Relaxed surfaces of AlTiW2 (Fm-3m)

Miller indices refer to the conventional cell with roughly a = 6.3 Å. A slab's termination, or an adsorbate's site, needn't be the most stable one. Unless it was free, the lattice is the bulk crystal's, which may come from another functional.

A (211) slab (8 Al, 8 Ti and 16 W atoms, net moment 1.1 μB), relaxed in r2SCAN with the first 16 atoms held:
32
Lattice="4.4404 0 0 0 10.8767 0 0 0 23.7128" pbc="T T F"
W 0 0.906 9.934
Al 0 3.626 9.934
W 0 6.345 9.934
Ti 0 9.064 9.934
Al 2.22 0 11.215
W 2.22 2.719 11.215
Ti 2.22 5.438 11.215
W 2.22 8.158 11.215
Ti 0 1.813 12.497
W 0 4.532 12.497
Al 0 7.251 12.497
W 0 9.97 12.497
W 2.22 0.906 13.779
Al 2.22 3.626 13.779
W 2.22 6.345 13.779
Ti 2.22 9.064 13.779
Ti 0 4.369 7.222
Al 0 9.912 7.37
W 0 7.161 7.6
W 0 1.824 7.66
Al 2.22 5.615 8.269
Ti 2.22 0.155 8.508
W 2.22 2.969 8.585
W 2.22 8.21 8.561
W 0 4.282 15.128
Ti 0 7.096 15.205
W 0 9.918 15.152
Al 0 1.637 15.444
W 2.22 0.09 16.113
W 2.22 5.427 16.052
Al 2.22 8.216 16.343
Ti 2.22 2.882 16.49

A (100) slab (8 Al, 8 Ti and 16 W atoms), relaxed in r2SCAN with the first 12 atoms held:
32
Lattice="4.4404 0 0 0 8.8808 0 0 0 27.2993" pbc="T T F"
Ti 0 0 12.08
Al 2.22 2.22 12.08
Ti 0 4.44 12.08
Al 2.22 6.661 12.08
W 2.22 0 13.65
W 0 2.22 13.65
W 2.22 4.44 13.65
W 0 6.661 13.65
Al 0 0 15.22
Ti 2.22 2.22 15.22
Al 0 4.44 15.22
Ti 2.22 6.661 15.22
W 0 6.925 7.495
W 2.22 8.271 7.916
Ti 2.22 5.908 8.603
Al 0 0.555 8.687
Ti 2.22 2.272 9.002
Al 0 4.361 8.964
W 0 7.004 9.971
W 2.22 8.743 10.344
W 0 2.305 10.618
W 2.22 4.355 10.577
W 0 6.746 16.723
W 2.22 8.796 16.681
W 0 2.358 16.955
W 2.22 4.096 17.329
Al 2.22 6.74 18.335
Ti 0 8.829 18.297
Al 2.22 1.665 18.612
Ti 0 5.193 18.696
W 0 2.83 19.383
W 2.22 4.176 19.804

A (311) slab (12 Al, 12 Ti and 24 W atoms, net moment 3.5 μB), relaxed in r2SCAN with the first 18 atoms held:
48
Lattice="4.4404 0 0 0 14.7271 0 0 0 26.1003" pbc="T T F"
Al 2.22 0.669 11.157
Al 0 8.033 11.157
W 0 5.355 11.63
W 2.22 12.719 11.63
Ti 0 2.678 12.103
Ti 2.22 10.041 12.103
W 0 0 12.577
W 2.22 7.364 12.577
Al 2.22 4.686 13.05
Al 0 12.049 13.05
W 2.22 2.008 13.524
W 0 9.372 13.524
Ti 0 6.694 13.997
Ti 2.22 14.058 13.997
W 0 4.016 14.47
W 2.22 11.38 14.47
Al 0 1.339 14.944
Al 2.22 8.702 14.944
Al 0 0.112 7.582
W 2.22 7.084 7.699
Ti 2.22 1.922 8.347
W 0 12.3 8.282
Ti 0 9.425 8.364
W 2.22 13.874 8.733
W 0 6.704 8.858
Al 0 4.087 9.207
Al 2.22 11.22 9.265
W 2.22 8.559 9.621
W 0 1.555 9.752
Ti 2.22 5.869 10.222
Ti 0 13.549 10.358
W 2.22 3.224 10.649
W 0 10.761 10.56
W 2.22 5.974 15.54
W 0 13.511 15.451
Ti 2.22 3.187 15.742
Ti 0 10.866 15.878
W 2.22 0.453 16.348
W 0 8.176 16.479
Al 0 5.515 16.835
Al 2.22 12.648 16.893
W 2.22 10.031 17.243
W 0 2.861 17.367
Ti 2.22 7.311 17.736
Ti 0 0.086 17.753
W 2.22 4.435 17.818
W 0 9.652 18.401
Al 2.22 1.896 18.518

A (110) slab (5 Al, 5 Ti and 10 W atoms, net moment 2.7 μB), relaxed in r2SCAN with the first 4 atoms held:
20
Lattice="4.4404 0 0 0 6.2797 0 0 0 23.6208" pbc="T T F"
Al 0 0 11.81
W 2.22 1.57 11.81
Ti 0 3.14 11.81
W 2.22 4.71 11.81
Al 0 0 6.914
Ti 0 3.14 7.183
W 2.22 1.381 7.642
W 2.22 4.899 7.642
W 0 1.579 9.285
W 0 4.701 9.285
Al 2.22 3.14 9.724
Ti 2.22 0 9.77
Ti 2.22 0 13.851
Al 2.22 3.14 13.897
W 0 1.579 14.336
W 0 4.701 14.336
W 2.22 1.381 15.978
W 2.22 4.899 15.978
Ti 0 3.14 16.438
Al 0 0 16.707

A (331) slab (16 Al, 16 Ti and 32 W atoms, net moment 2.8 μB), relaxed in r2SCAN with the first 22 atoms held:
64
Lattice="8.8808 0 0 2.2202 9.6776 0 0 0 26.2652" pbc="T T F"
Ti 4.44 4.075 11.332
Ti 8.881 4.075 11.332
W 2.22 2.547 11.692
W 6.661 2.547 11.692
Al 4.44 1.019 12.052
Al 8.881 1.019 12.052
W 4.44 9.168 12.412
W 8.881 9.168 12.412
Ti 2.22 7.64 12.772
Ti 6.661 7.64 12.772
W 4.44 6.112 13.133
W 8.881 6.112 13.133
Al 2.22 4.584 13.493
Al 6.661 4.584 13.493
W 4.44 3.056 13.853
W 8.881 3.056 13.853
Ti 2.22 1.528 14.213
Ti 6.661 1.528 14.213
W 0 0 14.573
W 4.44 0 14.573
Al 4.44 8.15 14.933
Al 8.881 8.15 14.933
W 2.008 1.46 7.614
Al 10.332 9.586 7.567
Al 4.354 0.023 7.763
Ti 5.93 6.8 7.954
W 3.921 8.707 8.231
W 8.354 7.732 8.439
Ti 2.165 6.523 8.557
W 8.637 5.145 8.887
Al 6.766 3.199 8.992
W 4.577 4.854 8.959
Al 2.048 3.68 9.15
W 9.023 1.75 9.337
W 4.282 2.253 9.308
Ti 6.421 0.58 9.796
Ti 2.375 0.583 10.069
W 2.162 8.779 10.067
W 6.667 8.439 10.183
W 6.714 5.7 10.461
Al 4.327 7.136 10.576
Al 9.043 7.082 10.803
W 2.26 5.547 10.993
Ti 3.915 5.283 15.528
W 6.623 6.553 15.581
Ti 9.15 5.263 15.658
W 6.575 3.965 16.085
Al 8.542 2.122 16.168
W 2.25 7.543 16.169
Al 4.531 1.862 16.386
W 2.063 3.242 16.42
W 1.786 0.391 16.807
Ti 6.776 8.809 17.144
W 9.728 9.615 17.124
W 4.788 6.948 17.362
W 9.004 7.116 17.537
W 4.656 4.195 17.707
W 9.078 4.016 17.987
Al 2.359 5.578 18.021
Ti 6.694 2.462 18.26
Al 6.901 5.59 18.374
W 0.387 1.498 18.583
Ti 2.856 8.456 18.611
Ti 2.935 2.47 18.683

A (210) slab (16 Al, 16 Ti and 32 W atoms), relaxed in r2SCAN with the first 20 atoms held:
64
Lattice="6.2797 0 0 0 14.0417 0 0 0 25.9734" pbc="T T F"
W 1.57 3.51 11.583
W 4.71 3.51 11.583
W 1.57 10.531 11.583
W 4.71 10.531 11.583
Al 0 1.404 12.285
Ti 3.14 1.404 12.285
Ti 0 8.425 12.285
Al 3.14 8.425 12.285
W 1.57 6.319 12.987
W 4.71 6.319 12.987
W 1.57 13.34 12.987
W 4.71 13.34 12.987
Ti 0 4.213 13.689
Al 3.14 4.213 13.689
Al 0 11.233 13.689
Ti 3.14 11.233 13.689
W 1.57 2.106 14.391
W 4.71 2.106 14.391
W 1.57 9.127 14.391
W 4.71 9.127 14.391
W 1.668 2.683 7.466
W 4.612 2.683 7.466
Al 0 0.49 7.613
Ti 3.14 0.55 7.752
Al 3.14 6.976 8.233
Ti 0 7.116 8.325
W 1.617 4.819 8.712
W 4.663 4.819 8.712
W 1.432 12.441 8.839
W 4.848 12.441 8.839
Al 0 10.047 9.401
Ti 3.14 10.186 9.394
Ti 0 2.786 9.512
Al 3.14 2.755 9.634
W 1.557 0.58 9.907
W 4.722 0.58 9.907
W 1.627 7.928 10.17
W 4.652 7.928 10.17
Al 0 5.702 10.819
Ti 3.14 5.614 10.886
Ti 0 12.605 11.012
Al 3.14 12.649 10.957
Al 0 7.009 15.016
Ti 3.14 7.053 14.961
Ti 0 0.003 15.088
Al 3.14 13.956 15.154
W 1.512 11.73 15.804
W 4.767 11.73 15.804
W 1.583 5.037 16.066
W 4.697 5.037 16.066
Al 0 2.862 16.34
Ti 3.14 2.83 16.461
Ti 0 9.472 16.579
Al 3.14 9.611 16.573
W 1.708 7.218 17.134
W 4.572 7.218 17.134
W 1.523 0.797 17.261
W 4.757 0.797 17.261
Ti 3.14 12.542 17.648
Al 0 12.683 17.74
Ti 0 5.067 18.222
Al 3.14 5.126 18.36
W 1.472 2.934 18.507
W 4.808 2.934 18.507
